Relaxed surfaces of BTi2NPtAu (P-3m1)

Miller indices refer to the conventional cell with roughly a = 3.0 Å, c = 18.6 Å. A slab's termination, or an adsorbate's site, needn't be the most stable one. Unless it was free, the lattice is the bulk crystal's, which may come from another functional.

A (0001) slab (2 Au, 2 B, 2 N, 2 Pt and 4 Ti atoms), relaxed in r2SCAN:
12
Lattice="2.9802 0 0 -1.4901 2.5809 0 0 0 31.4568" pbc="T T F"
Au 1.49 0.86 7.358
Pt 0 0 9.722
Ti 0 1.721 11.722
N 1.49 0.86 12.819
Ti 0 0 14.096
B 1.49 0.86 15.746
B 0 1.721 15.711
Ti 0 0 17.361
N 0 1.721 18.638
Ti 1.49 0.86 19.735
Pt 0 0 21.735
Au 0 1.721 24.099
